Relaxed structures: amorphous Si51Mg23Al21Ti5 oxide

A learned potential made each cell by melting and quenching, and DFT then relaxed it at 0 K.

A cell of the glass, with its volume free (Al8Mg9O63Si19Ti2), relaxed in r2SCAN+rVV10:
101
Lattice="10.9724 0 0 0 10.9724 0 0 0 10.9724" pbc="T T T"
Si 10.944 5.596 0.037
Si 5.148 2.574 0.166
O 6.333 3.578 0.53
O 7.912 8.49 0.53
Mg 1.235 3.187 0.684
O 1.475 5.48 0.794
O 0.714 8.822 0.94
O 10.107 6.622 0.953
O 3.734 8.718 1.094
O 2.49 0.28 1.21
O 4.852 5.74 1.2
O 4.823 1.594 1.449
Al 2.231 9.552 1.428
Mg 6.805 0.138 1.466
Si 10.727 7.897 1.798
Mg 7.66 3.37 1.872
Si 3.292 1.352 2.064
Si 7.895 8.408 2.142
O 2.354 2.666 2.171
Si 1.432 5.654 2.434
O 9.483 8.551 2.565
O 7.593 1.649 2.707
O 6.928 9.582 2.687
O 0.434 4.433 2.807
Al 4.498 5.922 2.82
O 0.708 7.05 2.925
O 7.307 7.109 2.941
O 2.811 5.339 3.196
O 2.177 9.308 3.153
O 8.517 4.452 3.294
O 4.514 7.579 3.424
O 3.622 1.06 3.637
O 5.604 5.072 3.939
Al 7.303 5.638 3.878
Si 3.334 8.577 3.924
Mg 2.004 3.384 3.962
Al 10.133 4.315 4.017
Si 7.677 1.066 4.21
O 8.775 10.859 4.24
Mg 6.171 8.564 4.297
O 4.36 9.732 4.544
O 6.149 0.584 4.565
Si 4.573 0.348 4.724
O 0.019 2.966 4.772
Mg 0.565 7.599 5.056
O 2.596 7.669 5.082
O 10.493 5.645 5.164
O 10.395 9.02 5.343
O 8.097 2.025 5.497
O 3.357 3.349 5.506
O 7.633 6.082 5.492
Si 9.086 9.849 5.498
Mg 4.837 4.694 5.741
O 7.687 9.002 5.692
O 5.4 8.04 6.148
O 4.136 0.885 6.181
Al 0.198 2.633 6.449
Al 3.75 7.657 6.434
Si 3.157 2.121 6.564
O 1.626 1.715 6.704
Si 10.437 5.482 6.79
O 9.09 10.865 6.799
Si 8.528 1.391 6.976
O 6.38 4.386 7.042
Si 7.472 5.607 7.008
O 3.831 5.965 6.999
Al 6.776 8.496 7.117
O 0.04 6.965 7.205
O 0.367 4.225 7.275
O 2.951 8.881 7.314
O 9.817 2.236 7.545
O 8.99 5.125 7.466
O 7.141 6.937 7.893
O 7.27 1.471 7.988
O 3.742 2.57 8.063
Mg 5.935 2.957 8.302
Si 3.631 5.741 8.62
O 6.922 9.468 8.602
Si 10.815 7.584 8.747
Si 2.584 8.626 8.826
O 2.476 4.643 8.876
Mg 10.659 3.358 9.036
O 0.971 8.699 9.026
O 9.34 8.044 9.095
O 3.042 7.103 9.237
Si 2.796 3.129 9.32
O 4.973 5.162 9.305
O 0.155 6.181 9.54
Ti 6.773 0.179 9.569
O 1.369 2.522 9.733
O 3.494 9.596 9.73
O 5.591 1.744 9.816
Ti 7.632 7.747 9.852
O 5.535 7.752 10.292
O 7.444 6.077 10.414
O 3.662 3.133 10.7
Al 5.694 5.949 10.727
O 7.913 0.545 10.771
Si 4.642 9.042 10.791
O 10.467 4.053 10.901
O 5.674 10.291 10.957

A cell of the glass, with its volume free (Al8Mg8O62Si19Ti2), relaxed in r2SCAN+rVV10:
99
Lattice="10.6048 0 0 0 10.6048 0 0 0 10.6048" pbc="T T T"
Si 0.179 8.086 0.047
O 9.183 3.177 0.13
Si 4.335 10.357 0.233
O 5.304 3.549 0.334
Al 2.047 3.706 0.344
O 9.821 6.858 0.454
O 8.466 0.817 0.592
O 3.018 9.824 0.986
O 0.722 4.602 1.061
Al 6.33 8.207 1.059
O 5.71 9.932 1.066
Mg 5.738 5.603 1.274
Mg 9.123 9.776 1.329
Si 8.7 2.215 1.401
O 0.492 8.989 1.447
O 7.987 8.249 1.61
O 3.07 3.352 1.68
Si 4.638 3.073 1.818
O 7.795 5.389 1.797
Si 1.859 9.666 2.094
O 7.402 2.664 2.183
Al 8.852 6.811 2.171
O 4.748 1.55 2.389
O 9.95 2.16 2.423
O 5.401 7.419 2.387
Si 0.984 5.242 2.485
O 5.429 4.187 2.718
O 1.577 0.477 2.769
O 2.381 5.999 2.821
O 10.443 6.327 2.805
Al 5.974 0.323 2.915
Al 7.295 4.2 3.115
O 7.665 10.361 3.116
O 2.222 8.599 3.236
O 4.835 9.732 3.65
O 0.747 4.164 3.714
Si 10.172 3.003 3.825
Si 5.022 8.138 3.814
Si 2.355 7.172 3.968
O 8.87 3.957 4.082
O 8.537 6.944 4.072
O 10.218 9.84 4.328
Al 0.865 0.476 4.361
Mg 3.901 1.303 4.39
O 5.905 1.339 4.484
O 6.594 5.204 4.589
O 3.859 7.281 4.575
Mg 10.132 5.774 4.678
Ti 8.512 10.003 4.692
O 6.274 7.927 4.845
O 0.157 1.964 4.872
Si 7.248 6.657 4.989
O 1.241 6.904 5.111
O 2.38 0.254 5.28
O 8.287 1.015 5.501
O 3.989 2.938 5.713
Si 6.763 1.464 5.832
Ti 5.451 4.159 5.899
O 6.73 2.961 6.425
O 8.099 9.189 6.39
O 7.715 6.512 6.521
O 10.022 5.235 6.678
O 6.101 0.322 6.845
Mg 1.039 7.766 6.828
Si 2.25 10.404 6.856
O 1.667 3.581 7.077
O 5.325 5.311 7.13
O 3.223 9.053 7.092
O 0.8 9.73 7.091
Al 3.145 2.666 7.28
Si 6.899 9.624 7.391
Si 8.945 6.279 7.534
Si 0.698 4.686 7.594
O 2.734 1.032 7.712
O 9.877 7.564 7.696
O 5.831 8.389 7.697
O 1.543 6.077 7.927
Mg 9.682 9.524 8.057
Si 4.27 8.56 8.222
O 4.327 3.097 8.48
Mg 6.213 6.337 8.607
O 3.818 7.079 8.7
O 7.725 10.033 8.729
O 9.566 1.537 8.763
O 8.169 5.731 8.83
O 10.466 4.203 8.919
O 6.668 2.009 9.311
Si 2.461 6.379 9.285
O 4.383 9.55 9.445
Al 8.028 0.997 9.462
Si 10.347 2.68 9.585
Si 5.185 2.478 9.664
O 9.996 9.271 9.936
O 2.771 5.021 10.016
O 1.602 7.545 10.041
O 1.199 2.385 10.152
O 4.324 1.287 10.391
Mg 9.09 5.167 10.486
O 6.026 6.96 10.473

A cell of the glass, with its volume free (Al8Mg9O63Si19Ti2), relaxed in r2SCAN+rVV10:
101
Lattice="10.7623 0 0 0 10.7623 0 0 0 10.7623" pbc="T T T"
O 5.416 2.08 0.271
O 5.126 5.34 0.33
Si 3.837 2.059 0.674
O 0.875 1.133 0.843
O 1.016 5.59 0.843
Mg 8.779 0.038 0.902
Mg 3.064 5.229 0.888
O 7.194 6.738 0.94
Si 1.907 10.657 0.909
Ti 8.292 3.008 1.018
O 3.394 0.558 1.084
O 9.884 3.682 1.186
Si 10.166 5.421 1.194
O 9.82 7.162 1.211
O 7.925 9.067 1.157
Si 6.229 5.544 1.469
O 3.506 3.256 1.738
Si 8.352 7.611 1.719
O 7.306 4.377 1.962
O 1.607 9.626 2.126
O 8.258 1.584 2.155
O 2.895 6.219 2.674
Mg 0.962 6.599 2.796
O 9.995 10.575 2.809
O 10.101 5.401 2.864
O 5.515 5.963 2.852
O 8.211 7.311 3.299
Si 0.521 9.723 3.331
Al 9.371 1.323 3.495
Al 3.698 2.968 3.503
O 5.005 1.842 3.614
Si 4.13 5.937 3.672
Mg 8.309 5.181 3.806
O 0.128 8.192 3.751
O 2.17 2.458 4.119
O 10.253 2.734 4.076
O 3.929 4.474 4.394
O 3.854 10.427 4.491
O 6.517 10.456 4.482
Si 5.163 0.61 4.616
Al 9.332 7.765 4.584
O 1.166 10.516 4.572
Si 0.902 3.077 4.838
O 4.241 6.906 4.957
O 8.693 0.963 5.094
O 8.056 3.735 5.265
O 1.134 4.611 5.379
O 6.794 6.228 5.445
O 8.731 9.136 5.399
Si 2.541 10.297 5.431
Si 7.801 10.398 5.492
O 9.596 6.363 5.562
O 2.515 8.748 5.908
Ti 9.225 2.688 6.132
Si 5.441 6.743 6.093
O 5.253 1.192 6.152
O 0.494 2.255 6.229
Mg 3.071 5.026 6.259
Mg 8.069 5.332 6.524
Al 0.088 5.647 6.598
O 2.586 0.542 6.659
O 5.593 8.206 6.826
O 1.723 6.485 6.946
O 9.749 4.246 7.066
O 7.3 10.59 7.059
O 4.773 5.761 7.221
Si 2.139 8.026 7.293
Al 1.729 1.828 7.4
Si 5.869 0.534 7.479
O 2.758 3.316 7.57
O 8.836 1.91 7.78
O 0.978 8.963 7.945
Si 4.907 8.639 8.238
O 4.899 10.259 8.239
O 10.372 6.323 8.304
O 3.395 8.061 8.333
O 7.705 5.621 8.438
O 6.251 1.706 8.49
O 1.029 0.959 8.788
Mg 9.182 3.63 8.928
Al 8.64 0.597 8.977
Si 3.341 3.72 9.035
O 4.994 3.816 9.002
Mg 5.683 5.817 9.101
Si 8.96 6.432 9.143
Si 0.729 10.084 9.068
O 0.374 3.464 9.367
O 9.93 10.195 9.368
O 8.52 7.899 9.477
O 5.778 8.044 9.484
O 2.796 5.096 9.627
Mg 0.836 5.327 9.614
Si 6.02 2.735 9.677
O 7.427 10.551 9.935
O 3.05 2.461 10.049
O 7.411 3.426 10.079
Al 0.288 1.984 10.209
Al 7.264 8.835 10.188
O 1.724 9.759 10.321
O 9.259 1.681 10.388
O 9.406 5.382 10.369

A cell of the glass, with its volume free (Al8Mg9O65Si20Ti2), relaxed in r2SCAN+rVV10:
104
Lattice="11.1524 0 0 0 11.1524 0 0 0 11.1524" pbc="T T T"
O 3.501 3.616 0.186
O 4.725 6.517 0.547
Si 1.334 7.033 0.522
O 6.155 8.567 0.547
O 7.305 5.191 0.593
O 6.691 2.633 0.762
O 11.001 7.639 0.835
Si 3.127 2.26 0.853
Mg 0.462 3.885 0.86
O 1.495 5.488 0.913
O 9.708 9.905 0.856
Ti 4.278 8.316 1.25
O 2.47 7.846 1.28
Mg 3.543 5.124 1.379
O 3.882 10.207 1.537
O 1.662 2.363 1.614
Si 6.784 3.998 1.602
O 4.242 1.617 1.789
Si 10.218 8.702 1.766
O 5.41 4.416 2.345
O 8.854 8.128 2.398
O 10.834 3.423 2.745
O 7.951 3.64 2.675
Al 4.312 0.175 2.765
O 9.769 5.857 2.984
O 4.702 7.98 2.96
O 0.025 9.19 2.989
Al 0.809 2.08 3.089
O 3.082 4.637 3.43
Si 8.694 6.967 3.493
O 7.186 6.481 3.561
O 5.706 10.728 3.607
O 0.299 0.602 3.7
Si 10.385 4.606 3.782
O 3.071 0.564 3.912
Al 4.852 4.342 4.03
Al 5.67 7.145 4.099
Si 10.937 10.317 4.133
Si 7.941 3.329 4.262
O 9.325 10.499 4.315
O 1.727 2.715 4.532
O 0.588 5.116 4.504
O 8.291 1.773 4.551
Si 2.049 4.426 4.674
O 6.528 3.825 4.828
O 9.266 4.109 4.855
Si 3.043 1.746 4.955
O 4.307 2.752 4.989
O 4.835 5.897 4.973
O 9.121 7.493 5.014
Si 5.961 10.109 5.034
O 6.359 8.483 5.193
Si 8.604 0.402 5.313
O 0.359 9.788 5.581
O 7.242 10.783 5.723
O 4.718 10.341 6.033
O 2.593 4.579 6.127
Al 7.785 7.861 6.16
Mg 10.548 8.197 6.237
O 2.763 1.009 6.4
Mg 5.543 3.295 6.427
O 9.406 0.449 6.738
Mg 3.839 5.826 6.745
O 7.273 6.481 6.991
Mg 1.096 10.964 7.003
O 6.821 2.047 7.059
Si 3.779 11.04 7.131
O 8.815 8.806 7.268
O 5.324 4.806 7.599
O 2.761 9.96 7.703
O 2.566 6.909 7.799
Al 8.691 10.469 7.884
O 11.056 7.456 7.976
O 4.702 0.788 8.133
Si 6.317 1.03 8.224
Mg 8.143 3.045 8.197
Si 6.504 5.745 8.198
O 10.004 3.097 8.325
O 7.086 10.804 8.384
O 1.031 0.714 8.627
Si 1.164 6.583 8.551
O 0.725 5.041 8.689
Mg 3.074 8.456 8.935
O 7.636 4.786 8.968
Mg 9.509 8.105 9.137
O 5.843 6.853 9.186
Si 10.951 3.862 9.308
O 6.848 2.025 9.441
O 9.592 10.16 9.406
O 1.497 7.274 10.027
Si 1.123 1.257 10.075
O 0.833 2.895 10.187
O 8.402 7.044 10.293
Al 8.53 5.325 10.446
O 3.871 9.257 10.384
O 10.09 4.51 10.604
O 2.673 1.023 10.824
Si 9.674 10.98 10.841
O 5.655 0.36 10.929
O 11.071 0.646 10.999
Si 6.868 1.374 10.958
Ti 6.364 7.025 10.991
Al 4.073 10.814 11.043
O 8.386 0.776 11.077

A cell of the glass, with its volume free (Al8Mg9O63Si20Ti), relaxed in r2SCAN+rVV10:
101
Lattice="11.1128 0 0 0 11.1128 0 0 0 11.1128" pbc="T T T"
O 4.263 5.97 0.115
Mg 5.981 4.862 0.249
O 1.053 6.885 0.213
O 2.037 9.422 0.485
Si 10.651 6.424 0.602
Si 5.103 7.245 0.706
O 7.882 3.904 0.792
O 9.561 7.634 0.819
Si 10.144 0.537 1.013
O 6.341 1.089 1.043
O 0.987 3.497 0.977
O 6.455 6.534 1.297
O 0.535 0.183 1.532
O 4.39 8.163 1.764
Si 1.524 10.082 1.878
O 10.843 5.692 2.04
O 9.186 0.684 2.24
Si 0.115 4.13 2.21
Mg 8.08 6.983 2.17
Si 8.274 3.689 2.349
O 9.86 3.284 2.355
Si 6.144 1.445 2.614
O 0.868 8.864 2.69
O 2.802 10.627 2.801
O 4.608 1.861 2.871
O 7.21 2.65 3.029
O 8.167 5.068 3.207
O 8.356 8.636 3.282
Mg 3.611 8.814 3.254
Mg 8.305 10.646 3.42
O 6.46 0.133 3.53
O 0.954 4.13 3.616
Al 3.38 0.964 3.654
O 2.179 1.97 4.419
Al 0.622 8.566 4.378
O 10.675 2.26 4.696
Si 0.985 2.992 4.744
O 2.324 7.995 4.758
Si 8.665 8.1 4.786
O 10.244 7.769 4.875
O 4.785 8.824 4.993
Mg 7.924 5.006 5.118
O 0.564 10.136 5.125
O 7.694 6.861 5.192
Mg 5.604 10.697 5.185
O 8.919 0.371 5.317
O 3.987 0.666 5.341
Si 3.596 7.943 5.749
O 7.698 9.245 5.664
Si 9.912 1.526 5.891
O 4.291 6.492 5.933
O 4.153 3.56 6.134
Mg 6.263 7.821 6.099
Ti 3.197 2.105 6.279
O 1.423 3.307 6.301
O 6.7 0.143 6.626
O 8.97 2.652 6.57
Si 0.035 10.257 6.632
Si 8.309 10.539 6.616
O 10.979 0.79 6.904
O 9.701 9.609 6.876
Al 3.872 5.094 6.965
O 7.727 4.79 7.149
O 3.484 8.626 7.204
O 10.413 4.699 7.371
Si 9.049 3.894 7.628
O 1.053 9.447 7.565
Al 0.943 4.26 7.826
O 2.359 5.302 7.883
O 6.555 7.414 7.987
O 8.476 0.129 8.148
O 3.143 1.735 8.062
O 4.93 5.285 8.315
Al 6.618 5.666 8.327
Si 2.444 9.181 8.29
Al 6.697 0.228 8.393
O 5.937 9.849 8.696
O 8.915 3.283 9.13
O 2.797 10.511 9.06
Si 6.525 8.483 9.286
O 0.768 3.446 9.352
O 2.377 7.971 9.413
Si 3.075 0.919 9.493
Mg 3.43 6.027 9.515
Mg 8.918 1.25 9.691
O 6.867 1.417 9.661
O 8.025 8.598 9.804
O 7.265 5.379 9.868
O 11.06 8.834 10.026
O 4.476 0.82 10.247
Al 8.622 4.486 10.425
O 5.478 8.022 10.41
O 1.946 1.494 10.506
Si 1.319 8.327 10.648
Si 0.785 2.619 10.713
O 10.08 5.353 10.675
Al 9.446 8.956 10.655
Si 5.704 1.74 10.799
O 5.233 3.22 10.919
O 10.444 1.812 11.012
O 9.416 10.692 11.016

A cell of the glass, with its volume free (Al8Mg8O62Si19Ti2), relaxed in r2SCAN+rVV10:
99
Lattice="10.7149 0 0 0 10.7149 0 0 0 10.7149" pbc="T T T"
O 10.53 4.957 0.244
Al 7.44 3.044 0.285
Mg 5.443 5.755 0.424
Ti 4.796 9.179 0.373
O 6.843 1.399 0.467
O 1.919 3.153 0.532
O 3.005 8.899 0.514
Si 9.952 10.659 0.713
O 0.427 9.574 0.839
O 3.756 4.911 1.316
O 5.223 7.611 1.276
O 10.371 1.333 1.401
O 4.878 10.552 1.384
O 8.753 9.885 1.465
O 5.229 2.97 1.878
O 9.421 7.147 1.916
Al 1.156 2.351 1.961
O 7.846 3.467 1.985
Mg 10.346 5.467 2.037
Al 5.663 1.228 2.075
O 6.45 5.844 2.398
Si 8.889 8.531 2.417
Si 3.966 3.808 2.563
O 1.931 0.857 2.69
Si 6.091 7.431 2.654
Mg 9.113 2.071 2.775
O 10.626 3.38 2.835
O 7.302 8.418 2.774
O 2.544 3.33 3.098
O 6.982 1.057 3.189
Ti 6.648 4.191 3.173
O 0.901 5.886 3.49
O 4.467 1.209 3.62
O 9.709 9.142 3.692
Si 3.018 0.497 3.798
O 4.821 4.209 3.922
O 5.145 7.715 3.905
O 3.205 9.587 4.114
Mg 1.07 3.985 4.243
Si 7.367 0.698 4.718
O 8.834 1.39 4.665
O 7.483 4.265 4.731
Si 3.931 8.298 4.744
Si 1.37 6.602 4.811
O 2.996 6.933 4.889
Si 10.421 9.228 5.117
O 7.19 9.861 5.163
O 0.503 10.621 5.243
O 2.642 1.234 5.299
Mg 4.497 2.49 5.257
O 7.777 7.169 5.325
O 0.712 7.962 5.309
O 0.424 2.69 5.617
Mg 9.138 2.993 5.693
Si 1.091 1.257 5.886
O 6.401 1.516 5.861
O 1.439 5.299 5.887
Al 7.846 5.56 5.986
Si 7.818 8.622 6.051
O 9.46 4.896 6.164
O 4.442 8.482 6.281
O 9.356 9.116 6.315
Mg 3.387 5.527 6.455
O 3.867 3.713 6.661
Al 0.152 4.884 7.151
O 8.511 2.177 7.328
O 6.785 5.307 7.368
O 1.004 1.082 7.543
Si 6.97 1.702 7.477
O 7.151 8.441 7.474
O 2.612 9.763 7.577
Si 3.654 8.552 7.693
O 2.968 7.038 7.887
O 5.995 2.767 8.142
O 0.493 6.229 8.149
Al 4.286 3.015 8.218
Si 2.321 0.464 8.34
O 3.554 1.435 8.313
O 6.973 0.383 8.39
O 10.71 3.695 8.477
Mg 9.883 1.794 8.68
Si 7.115 5.359 8.949
Al 6.391 8.328 8.942
Si 1.672 6.786 9.01
O 4.643 8.772 8.956
O 8.724 5.396 9.064
O 3.827 4.032 9.549
O 6.33 6.683 9.546
O 1.266 8.259 9.472
Si 9.801 4.347 9.732
O 1.8 0.117 9.827
O 9.287 0.248 9.948
Al 7.458 0.164 10.051
O 8.935 2.978 10.086
O 6.601 4.391 10.222
O 2.233 5.862 10.206
O 6.647 9.342 10.345
Si 1.647 9.378 10.561
Si 2.775 4.392 10.708
